Relaxed surfaces of Zn3CuPt9AlNi2 (Pmmm)

Miller indices refer to the conventional cell with roughly a = 5.6 Å, b = 5.6 Å, c = 7.2 Å. A slab's termination, or an adsorbate's site, needn't be the most stable one. Unless it was free, the lattice is the bulk crystal's, which may come from another functional.

A (011) slab (6 Al, 6 Cu, 12 Ni, 54 Pt and 18 Zn atoms), relaxed in r2SCAN with the first 32 atoms held:
96
Lattice="5.5353 0 0 0 18.3146 0 0 0 25.346" pbc="T T F"
Pt 1.395 7.406 11.525
Pt 4.141 7.406 11.525
Pt 1.395 16.564 11.525
Pt 4.141 16.564 11.525
Al 0 0.469 11.555
Ni 2.768 0.469 11.555
Pt 1.395 2.689 11.584
Pt 4.141 2.689 11.584
Pt 0 5.047 11.555
Zn 2.768 5.047 11.555
Al 0 9.626 11.555
Ni 2.768 9.626 11.555
Pt 1.395 11.846 11.584
Pt 4.141 11.846 11.584
Pt 0 14.205 11.555
Zn 2.768 14.205 11.555
Pt 1.395 9.066 13.703
Pt 4.141 9.066 13.703
Pt 1.395 18.224 13.703
Pt 4.141 18.224 13.703
Ni 0 2.151 13.762
Zn 2.768 2.151 13.762
Pt 1.395 4.394 13.821
Pt 4.141 4.394 13.821
Zn 0 6.73 13.762
Cu 2.768 6.73 13.762
Ni 0 11.309 13.762
Zn 2.768 11.309 13.762
Pt 1.395 13.551 13.821
Pt 4.141 13.551 13.821
Zn 0 15.887 13.762
Cu 2.768 15.887 13.762
Pt 0 1.651 7.109
Zn 2.768 1.665 7.121
Pt 0 10.809 7.109
Zn 2.768 10.822 7.121
Pt 1.39 4 7.19
Pt 4.145 4 7.19
Al 0 6.225 7.192
Ni 2.768 6.218 7.213
Pt 1.381 8.405 7.213
Pt 4.154 8.405 7.213
Pt 1.39 13.157 7.19
Pt 4.145 13.157 7.19
Al 0 15.382 7.192
Ni 2.768 15.375 7.213
Pt 1.381 17.563 7.213
Pt 4.154 17.563 7.213
Pt 1.396 5.717 9.321
Pt 4.14 5.717 9.321
Pt 1.396 14.875 9.321
Pt 4.14 14.875 9.321
Pt 1.395 1.068 9.403
Pt 4.14 1.068 9.403
Zn 0 3.362 9.355
Cu 2.768 3.376 9.371
Ni 0 7.959 9.353
Zn 2.768 7.975 9.363
Pt 1.395 10.225 9.403
Pt 4.14 10.225 9.403
Zn 0 12.52 9.355
Cu 2.768 12.533 9.371
Ni 0 17.116 9.353
Zn 2.768 17.133 9.363
Pt 1.388 1.602 15.919
Pt 4.147 1.602 15.919
Pt 0 8.391 15.936
Zn 2.768 8.401 15.943
Pt 1.388 10.759 15.919
Pt 4.147 10.759 15.919
Pt 0 17.549 15.936
Zn 2.768 17.559 15.943
Al 0 3.827 15.958
Ni 2.768 3.823 15.959
Pt 1.402 6.024 16.007
Pt 4.133 6.024 16.007
Al 0 12.984 15.958
Ni 2.768 12.981 15.959
Pt 1.402 15.181 16.007
Pt 4.133 15.181 16.007
Cu 2.768 1.01 18.117
Pt 1.377 3.355 18.076
Pt 4.158 3.355 18.076
Cu 2.768 10.167 18.117
Pt 1.377 12.512 18.076
Pt 4.158 12.512 18.076
Zn 0 0.968 18.154
Ni 0 5.589 18.193
Pt 1.409 7.844 18.158
Pt 4.126 7.844 18.158
Zn 0 10.125 18.154
Ni 0 14.746 18.193
Pt 1.409 17.001 18.158
Pt 4.126 17.001 18.158
Zn 2.768 5.563 18.29
Zn 2.768 14.72 18.29

A (101) slab (6 Al, 6 Cu, 12 Ni, 54 Pt and 18 Zn atoms), relaxed in r2SCAN with the first 32 atoms held:
96
Lattice="5.551 0 0 0 18.2956 0 0 0 25.326" pbc="T T F"
Pt 1.369 3.446 11.517
Pt 4.182 3.446 11.517
Pt 1.369 12.594 11.517
Pt 4.182 12.594 11.517
Ni 0 1.224 11.553
Zn 2.776 1.224 11.553
Zn 0 5.798 11.553
Pt 2.776 5.798 11.553
Pt 1.369 8.15 11.588
Pt 4.182 8.15 11.588
Ni 0 10.372 11.553
Zn 2.776 10.372 11.553
Zn 0 14.946 11.553
Pt 2.776 14.946 11.553
Pt 1.369 17.298 11.588
Pt 4.182 17.298 11.588
Pt 1.369 1.785 13.703
Pt 4.182 1.785 13.703
Pt 1.369 10.933 13.703
Pt 4.182 10.933 13.703
Cu 0 4.124 13.756
Zn 2.776 4.124 13.756
Pt 1.369 6.462 13.809
Pt 4.182 6.462 13.809
Al 0 8.698 13.756
Ni 2.776 8.698 13.756
Cu 0 13.271 13.756
Zn 2.776 13.271 13.756
Pt 1.369 15.61 13.809
Pt 4.182 15.61 13.809
Al 0 17.845 13.756
Ni 2.776 17.845 13.756
Zn 2.776 4.653 7.049
Zn 2.776 13.801 7.049
Zn 0 0.051 7.14
Pt 2.776 0.073 7.123
Zn 0 9.199 7.14
Pt 2.776 9.221 7.123
Ni 0 4.67 7.204
Pt 1.377 6.896 7.225
Pt 4.174 6.896 7.225
Ni 0 13.818 7.204
Pt 1.377 16.044 7.225
Pt 4.174 16.044 7.225
Pt 1.375 2.457 7.262
Pt 4.176 2.457 7.262
Pt 1.375 11.605 7.262
Pt 4.176 11.605 7.262
Pt 1.376 5.103 9.304
Pt 4.175 5.103 9.304
Pt 1.376 14.25 9.304
Pt 4.175 14.25 9.304
Pt 1.367 0.628 9.404
Pt 4.184 0.628 9.404
Al 0 2.872 9.387
Ni 2.776 2.887 9.368
Cu 0 7.455 9.396
Zn 2.776 7.465 9.377
Pt 1.367 9.776 9.404
Pt 4.184 9.776 9.404
Al 0 12.02 9.387
Ni 2.776 12.035 9.368
Cu 0 16.602 9.396
Zn 2.776 16.613 9.377
Pt 1.373 0.107 15.907
Pt 4.178 0.107 15.907
Zn 0 2.448 15.95
Pt 2.776 2.455 15.944
Pt 1.373 9.255 15.907
Pt 4.178 9.255 15.907
Zn 0 11.596 15.95
Pt 2.776 11.603 15.944
Pt 1.37 4.808 15.969
Pt 4.181 4.808 15.969
Ni 0 7.031 15.957
Zn 2.776 7.03 15.96
Pt 1.37 13.956 15.969
Pt 4.181 13.956 15.969
Ni 0 16.178 15.957
Zn 2.776 16.178 15.96
Cu 0 0.745 18.113
Zn 2.776 0.782 18.148
Al 0 5.347 18.111
Pt 1.383 7.535 18.098
Pt 4.168 7.535 18.098
Cu 0 9.892 18.113
Zn 2.776 9.93 18.148
Al 0 14.495 18.111
Pt 1.383 16.682 18.098
Pt 4.168 16.682 18.098
Pt 1.361 3.096 18.164
Pt 4.19 3.096 18.164
Ni 2.776 5.33 18.159
Pt 1.361 12.244 18.164
Pt 4.19 12.244 18.164
Ni 2.776 14.477 18.159

A (001) slab (2 Al, 2 Cu, 4 Ni, 18 Pt and 6 Zn atoms, net moment 0.8 μB), relaxed in r2SCAN with the first 16 atoms held:
32
Lattice="5.5353 0 0 0 5.551 0 0 0 26.892" pbc="T T F"
Pt 1.395 1.369 10.605
Pt 4.141 1.369 10.605
Pt 1.395 4.182 10.605
Pt 4.141 4.182 10.605
Zn 0 0 12.499
Cu 2.768 0 12.499
Pt 0 2.776 12.499
Zn 2.768 2.776 12.499
Pt 1.395 1.369 14.393
Pt 4.141 1.369 14.393
Pt 1.395 4.182 14.393
Pt 4.141 4.182 14.393
Al 0 0 16.14
Ni 2.768 0 16.14
Ni 0 2.776 16.14
Zn 2.768 2.776 16.14
Pt 1.375 1.377 7.159
Pt 4.161 1.377 7.159
Pt 1.375 4.174 7.159
Pt 4.161 4.174 7.159
Al 0 0 8.826
Ni 0 2.776 8.842
Zn 2.768 2.776 8.832
Ni 2.768 0 8.856
Pt 1.385 1.378 17.89
Pt 4.151 1.378 17.89
Pt 1.385 4.173 17.89
Pt 4.151 4.173 17.89
Cu 2.768 0 19.61
Zn 0 0 19.728
Zn 2.768 2.776 19.742
Pt 0 2.776 19.831

A (201) slab (4 Al, 4 Cu, 8 Ni, 36 Pt and 12 Zn atoms, net moment 0.3 μB), relaxed in r2SCAN with the first 24 atoms held:
64
Lattice="5.551 0 0 0 15.5823 0 0 0 24.589" pbc="T T F"
Pt 1.369 3.567 10.939
Pt 4.182 3.567 10.939
Pt 1.369 11.35 10.959
Pt 4.182 11.35 10.959
Al 0 1.438 11.622
Ni 2.776 1.438 11.622
Ni 0 9.229 11.622
Zn 2.776 9.229 11.622
Pt 1.369 7.108 12.284
Pt 4.182 7.108 12.284
Pt 1.369 14.891 12.305
Pt 4.182 14.891 12.305
Zn 0 4.842 12.915
Pt 2.776 4.842 12.915
Cu 0 12.633 12.915
Zn 2.776 12.633 12.915
Pt 1.369 2.576 13.546
Pt 4.182 2.576 13.546
Pt 1.369 10.375 13.526
Pt 4.182 10.375 13.526
Ni 0 0.455 14.209
Zn 2.776 0.455 14.209
Al 0 8.246 14.209
Ni 2.776 8.246 14.209
Pt 1.366 9.101 7.273
Pt 4.185 9.101 7.273
Zn 0 6.811 7.714
Pt 2.776 6.824 7.711
Zn 2.776 14.564 7.904
Cu 0 14.544 7.989
Pt 1.383 12.384 8.382
Pt 4.168 12.384 8.382
Pt 1.376 4.662 8.453
Pt 4.175 4.662 8.453
Zn 2.776 2.479 8.894
Ni 0 2.513 9.029
Al 0 10.289 9.032
Ni 2.776 10.271 9.039
Pt 1.383 0.429 9.635
Pt 4.168 0.429 9.635
Pt 1.368 8.066 9.756
Pt 4.183 8.066 9.756
Zn 0 13.649 10.35
Pt 2.776 13.665 10.347
Cu 0 5.835 10.373
Zn 2.776 5.833 10.354
Pt 1.373 13.872 14.803
Pt 4.178 13.872 14.803
Pt 1.382 6.031 14.936
Pt 4.169 6.031 14.936
Cu 0 3.852 15.492
Zn 2.776 3.865 15.538
Zn 0 11.565 15.619
Pt 2.776 11.594 15.599
Pt 1.384 1.634 16.102
Pt 4.167 1.634 16.102
Pt 1.39 9.294 16.097
Pt 4.161 9.294 16.097
Ni 0 7.267 16.632
Zn 2.776 7.233 16.729
Al 0 15.169 16.688
Ni 2.776 15.177 16.748
Pt 1.359 13.153 17.354
Pt 4.192 13.153 17.354

A (011) slab (4 Al, 4 Cu, 8 Ni, 36 Pt and 12 Zn atoms), relaxed in RPBE with the first 32 atoms held:
64
Lattice="5.6112 0 0 0 18.6431 0 0 0 21.0409" pbc="T T F"
Zn 2.806 4.617 5.789
Zn 2.806 13.939 5.789
Pt 1.424 2.296 5.924
Pt 4.188 2.296 5.924
Ni 0 4.589 5.943
Zn 0 9.288 5.887
Pt 1.424 11.617 5.924
Pt 4.188 11.617 5.924
Ni 0 13.911 5.943
Zn 0 18.61 5.887
Pt 1.388 6.863 6.022
Pt 4.223 6.863 6.022
Cu 2.806 9.248 5.951
Pt 1.388 16.184 6.022
Pt 4.223 16.184 6.022
Cu 2.806 18.569 5.951
Pt 1.411 4.102 8.135
Pt 4.2 4.102 8.135
Pt 1.411 13.423 8.135
Pt 4.2 13.423 8.135
Pt 0 1.699 8.165
Zn 2.806 1.699 8.165
Al 0 6.36 8.165
Ni 2.806 6.36 8.165
Pt 1.411 8.618 8.195
Pt 4.2 8.618 8.195
Pt 0 11.02 8.165
Zn 2.806 11.02 8.165
Al 0 15.681 8.165
Ni 2.806 15.681 8.165
Pt 1.411 17.939 8.195
Pt 4.2 17.939 8.195
Pt 1.416 5.729 10.337
Pt 4.195 5.729 10.337
Pt 1.416 15.051 10.337
Pt 4.195 15.051 10.337
Pt 1.406 0.989 10.416
Pt 4.206 0.989 10.416
Zn 0 3.388 10.397
Cu 2.806 3.376 10.38
Ni 0 8.019 10.379
Zn 2.806 8.017 10.386
Pt 1.406 10.311 10.416
Pt 4.206 10.311 10.416
Zn 0 12.71 10.397
Cu 2.806 12.698 10.38
Ni 0 17.341 10.379
Zn 2.806 17.339 10.386
Ni 2.806 0.445 12.538
Ni 2.806 9.767 12.538
Al 0 0.422 12.564
Pt 1.407 2.691 12.598
Pt 4.204 2.691 12.598
Pt 0 5.089 12.649
Pt 1.402 7.531 12.565
Pt 4.209 7.531 12.565
Al 0 9.744 12.564
Pt 1.407 12.013 12.598
Pt 4.204 12.013 12.598
Pt 0 14.41 12.649
Pt 1.402 16.852 12.565
Pt 4.209 16.852 12.565
Zn 2.806 5.072 12.714
Zn 2.806 14.393 12.714

A (011) slab with H added as an adsorbate (4 Al, 4 Cu, 1 H, 8 Ni, 36 Pt and 12 Zn atoms), relaxed in RPBE with the first 32 atoms held:
65
Lattice="5.6112 0 0 0 18.6431 0 0 0 21.0409" pbc="T T F"
Zn 2.806 5.116 5.818
Zn 2.806 14.437 5.818
Al 0 0.462 5.935
Ni 2.806 0.487 5.949
Pt 1.406 2.74 5.91
Pt 4.205 2.74 5.91
Pt 0 5.132 5.882
Al 0 9.784 5.935
Ni 2.806 9.809 5.949
Pt 1.406 12.062 5.91
Pt 4.205 12.062 5.91
Pt 0 14.454 5.882
Pt 1.403 7.572 5.951
Pt 4.208 7.572 5.951
Pt 1.403 16.894 5.951
Pt 4.208 16.894 5.951
Pt 1.411 1.019 8.071
Pt 4.2 1.019 8.071
Zn 0 3.398 8.133
Cu 2.806 3.398 8.133
Ni 0 8.059 8.133
Zn 2.806 8.059 8.133
Pt 1.411 10.341 8.071
Pt 4.2 10.341 8.071
Zn 0 12.719 8.133
Cu 2.806 12.719 8.133
Ni 0 17.38 8.133
Zn 2.806 17.38 8.133
Pt 1.411 5.776 8.195
Pt 4.2 5.776 8.195
Pt 1.411 15.098 8.195
Pt 4.2 15.098 8.195
Al 0 6.382 10.338
Ni 2.806 6.384 10.337
Pt 1.402 8.656 10.319
Pt 4.21 8.656 10.319
Pt 0 11.052 10.323
Zn 2.806 11.054 10.349
Al 0 15.711 10.335
Ni 2.806 15.714 10.333
Pt 1.404 17.987 10.322
Pt 4.207 17.987 10.322
Pt 0 1.737 10.35
Zn 2.806 1.742 10.379
Pt 1.419 4.14 10.401
Pt 4.192 4.14 10.401
Pt 1.42 13.475 10.408
Pt 4.191 13.475 10.408
Pt 1.389 6.873 12.48
Pt 4.223 6.873 12.48
Pt 1.388 16.185 12.475
Pt 4.223 16.185 12.475
Ni 0 4.597 12.564
Zn 0 9.3 12.629
Cu 2.806 9.255 12.56
Pt 1.422 11.624 12.582
Pt 4.189 11.624 12.582
Ni 0 13.912 12.592
Zn 0 18.598 12.638
Cu 2.806 18.551 12.584
Pt 1.409 2.285 12.653
Pt 4.202 2.285 12.653
Zn 2.806 4.624 12.728
Zn 2.806 13.944 12.756
H 2.806 1.808 13.666

A (011) slab with H added as an adsorbate (4 Al, 4 Cu, 1 H, 8 Ni, 36 Pt and 12 Zn atoms, net moment 0.3 μB), relaxed in RPBE with the first 32 atoms held:
65
Lattice="5.6112 0 0 0 18.6431 0 0 0 21.0409" pbc="T T F"
Zn 2.806 4.617 5.789
Zn 2.806 13.939 5.789
Pt 1.424 2.296 5.924
Pt 4.188 2.296 5.924
Ni 0 4.589 5.943
Zn 0 9.288 5.887
Pt 1.424 11.617 5.924
Pt 4.188 11.617 5.924
Ni 0 13.911 5.943
Zn 0 18.61 5.887
Pt 1.388 6.863 6.022
Pt 4.223 6.863 6.022
Cu 2.806 9.248 5.951
Pt 1.388 16.184 6.022
Pt 4.223 16.184 6.022
Cu 2.806 18.569 5.951
Pt 1.411 4.102 8.135
Pt 4.2 4.102 8.135
Pt 1.411 13.423 8.135
Pt 4.2 13.423 8.135
Pt 0 1.699 8.165
Zn 2.806 1.699 8.165
Al 0 6.36 8.165
Ni 2.806 6.36 8.165
Pt 1.411 8.618 8.195
Pt 4.2 8.618 8.195
Pt 0 11.02 8.165
Zn 2.806 11.02 8.165
Al 0 15.681 8.165
Ni 2.806 15.681 8.165
Pt 1.411 17.939 8.195
Pt 4.2 17.939 8.195
Pt 1.417 5.752 10.334
Pt 4.195 5.752 10.334
Pt 1.417 15.059 10.337
Pt 4.195 15.059 10.337
Pt 1.406 0.994 10.414
Pt 4.205 0.994 10.414
Zn 0 3.394 10.392
Cu 2.806 3.389 10.378
Ni 0 8.022 10.39
Zn 2.806 8.027 10.428
Pt 1.408 10.314 10.418
Pt 4.203 10.314 10.418
Zn 0 12.718 10.391
Cu 2.806 12.705 10.372
Ni 0 17.349 10.381
Zn 2.806 17.345 10.387
Ni 2.806 0.452 12.536
Al 0 0.434 12.563
Pt 1.409 2.7 12.592
Pt 4.203 2.7 12.592
Pt 0 5.092 12.617
Pt 1.383 7.533 12.64
Pt 4.228 7.533 12.64
Al 0 9.762 12.562
Ni 2.806 9.796 12.581
Pt 1.409 12.037 12.581
Pt 4.202 12.037 12.581
Pt 0 14.427 12.648
Pt 1.403 16.865 12.567
Pt 4.209 16.865 12.567
Zn 2.806 5.076 12.702
Zn 2.806 14.412 12.716
H 2.806 8.219 13.538

A (011) slab with H added as an adsorbate (4 Al, 4 Cu, 1 H, 8 Ni, 36 Pt and 12 Zn atoms, net moment 0.3 μB), relaxed in RPBE with the first 32 atoms held:
65
Lattice="5.6112 0 0 0 18.6431 0 0 0 21.0409" pbc="T T F"
Zn 2.806 5.116 5.818
Zn 2.806 14.437 5.818
Al 0 0.462 5.935
Ni 2.806 0.487 5.949
Pt 1.406 2.74 5.91
Pt 4.205 2.74 5.91
Pt 0 5.132 5.882
Al 0 9.784 5.935
Ni 2.806 9.809 5.949
Pt 1.406 12.062 5.91
Pt 4.205 12.062 5.91
Pt 0 14.454 5.882
Pt 1.403 7.572 5.951
Pt 4.208 7.572 5.951
Pt 1.403 16.894 5.951
Pt 4.208 16.894 5.951
Pt 1.411 1.019 8.071
Pt 4.2 1.019 8.071
Zn 0 3.398 8.133
Cu 2.806 3.398 8.133
Ni 0 8.059 8.133
Zn 2.806 8.059 8.133
Pt 1.411 10.341 8.071
Pt 4.2 10.341 8.071
Zn 0 12.719 8.133
Cu 2.806 12.719 8.133
Ni 0 17.38 8.133
Zn 2.806 17.38 8.133
Pt 1.411 5.776 8.195
Pt 4.2 5.776 8.195
Pt 1.411 15.098 8.195
Pt 4.2 15.098 8.195
Pt 0 1.723 10.324
Zn 2.806 1.728 10.346
Al 0 6.385 10.342
Ni 2.806 6.388 10.338
Pt 1.402 8.658 10.32
Pt 4.209 8.658 10.32
Pt 0 11.056 10.318
Zn 2.806 11.059 10.341
Ni 2.806 15.714 10.346
Pt 1.404 17.966 10.322
Pt 4.207 17.966 10.322
Pt 1.421 4.15 10.403
Pt 4.19 4.15 10.403
Pt 1.417 13.483 10.412
Pt 4.194 13.483 10.412
Al 0 15.712 10.364
Pt 1.389 6.881 12.484
Pt 4.222 6.881 12.484
Pt 1.402 16.209 12.534
Pt 4.21 16.209 12.534
Cu 2.806 18.595 12.55
Pt 1.421 2.315 12.579
Pt 4.19 2.315 12.579
Ni 0 4.608 12.585
Zn 0 9.298 12.635
Cu 2.806 9.259 12.562
Pt 1.421 11.622 12.572
Pt 4.19 11.622 12.572
Ni 0 13.9 12.642
Zn 0 18.632 12.627
Zn 2.806 4.637 12.749
Zn 2.806 13.945 12.753
H 0 15.575 13.513

A (011) slab with OH added as an adsorbate (4 Al, 4 Cu, 1 H, 8 Ni, 1 O, 36 Pt and 12 Zn atoms, net moment 0.2 μB), relaxed in RPBE with the first 32 atoms held:
66
Lattice="5.6112 0 0 0 18.6431 0 0 0 21.0409" pbc="T T F"
Zn 2.806 4.617 5.789
Zn 2.806 13.939 5.789
Pt 1.424 2.296 5.924
Pt 4.188 2.296 5.924
Ni 0 4.589 5.943
Zn 0 9.288 5.887
Pt 1.424 11.617 5.924
Pt 4.188 11.617 5.924
Ni 0 13.911 5.943
Zn 0 18.61 5.887
Pt 1.388 6.863 6.022
Pt 4.223 6.863 6.022
Cu 2.806 9.248 5.951
Pt 1.388 16.184 6.022
Pt 4.223 16.184 6.022
Cu 2.806 18.569 5.951
Pt 1.411 4.102 8.135
Pt 4.2 4.102 8.135
Pt 1.411 13.423 8.135
Pt 4.2 13.423 8.135
Pt 0 1.699 8.165
Zn 2.806 1.699 8.165
Al 0 6.36 8.165
Ni 2.806 6.36 8.165
Pt 1.411 8.618 8.195
Pt 4.2 8.618 8.195
Pt 0 11.02 8.165
Zn 2.806 11.02 8.165
Al 0 15.681 8.165
Ni 2.806 15.681 8.165
Pt 1.411 17.939 8.195
Pt 4.2 17.939 8.195
Pt 1.408 5.741 10.323
Pt 4.186 5.724 10.319
Cu 2.775 12.698 10.321
Pt 1.412 15.07 10.332
Pt 4.194 15.062 10.339
Pt 1.407 0.99 10.418
Pt 4.206 0.996 10.415
Zn 0.003 3.39 10.398
Cu 2.802 3.377 10.38
Zn 2.792 8.041 10.378
Ni 5.597 8.032 10.382
Zn 5.605 12.711 10.357
Zn 2.811 17.347 10.384
Ni 5.609 17.351 10.376
Pt 1.426 10.297 10.475
Pt 4.231 10.299 10.488
Ni 2.816 0.482 12.54
Pt 4.118 7.379 12.508
Pt 4.119 12.238 12.487
Al 0.002 0.463 12.575
Pt 1.416 2.703 12.603
Pt 4.216 2.713 12.598
Pt 1.346 7.55 12.55
Ni 2.813 9.808 12.646
Pt 1.346 12.092 12.569
Pt 1.413 16.913 12.566
Pt 4.217 16.903 12.569
Zn 2.784 5.045 12.739
Pt 0.029 5.084 12.651
Al 0.029 9.801 12.692
Pt 0.022 14.504 12.66
Zn 2.776 14.509 12.747
O 4.429 9.757 14.089
H 4.476 9.052 14.759

A (011) slab with OH added as an adsorbate (4 Al, 4 Cu, 1 H, 8 Ni, 1 O, 36 Pt and 12 Zn atoms, net moment 0.3 μB), relaxed in RPBE with the first 32 atoms held:
66
Lattice="5.6112 0 0 0 18.6431 0 0 0 21.0409" pbc="T T F"
Zn 2.806 4.617 5.789
Zn 2.806 13.939 5.789
Pt 1.424 2.296 5.924
Pt 4.188 2.296 5.924
Ni 0 4.589 5.943
Zn 0 9.288 5.887
Pt 1.424 11.617 5.924
Pt 4.188 11.617 5.924
Ni 0 13.911 5.943
Zn 0 18.61 5.887
Pt 1.388 6.863 6.022
Pt 4.223 6.863 6.022
Cu 2.806 9.248 5.951
Pt 1.388 16.184 6.022
Pt 4.223 16.184 6.022
Cu 2.806 18.569 5.951
Pt 1.411 4.102 8.135
Pt 4.2 4.102 8.135
Pt 1.411 13.423 8.135
Pt 4.2 13.423 8.135
Pt 0 1.699 8.165
Zn 2.806 1.699 8.165
Al 0 6.36 8.165
Ni 2.806 6.36 8.165
Pt 1.411 8.618 8.195
Pt 4.2 8.618 8.195
Pt 0 11.02 8.165
Zn 2.806 11.02 8.165
Al 0 15.681 8.165
Ni 2.806 15.681 8.165
Pt 1.411 17.939 8.195
Pt 4.2 17.939 8.195
Pt 1.416 5.731 10.327
Pt 4.195 5.731 10.327
Cu 2.806 12.691 10.33
Pt 1.417 15.064 10.336
Pt 4.194 15.064 10.336
Pt 1.406 0.996 10.419
Pt 4.205 0.996 10.419
Zn 0 3.392 10.399
Cu 2.806 3.379 10.378
Ni 0 8.028 10.376
Zn 2.806 8.033 10.361
Zn 0 12.716 10.364
Zn 2.806 17.35 10.385
Ni 0 17.352 10.378
Pt 1.387 10.293 10.463
Pt 4.224 10.293 10.463
Ni 2.806 0.487 12.545
Pt 1.418 7.533 12.518
Pt 4.193 7.533 12.518
Pt 1.422 12.116 12.528
Pt 4.19 12.116 12.528
Al 0 0.468 12.574
Pt 1.406 2.727 12.597
Pt 4.205 2.727 12.597
Ni 2.806 9.807 12.554
Pt 1.403 16.902 12.566
Pt 4.208 16.902 12.566
Pt 0 5.125 12.653
Zn 2.806 5.084 12.726
Pt 0 14.479 12.653
Zn 2.806 14.478 12.732
Al 0 9.82 12.85
O 0 9.871 14.613
H 0 9.052 15.131
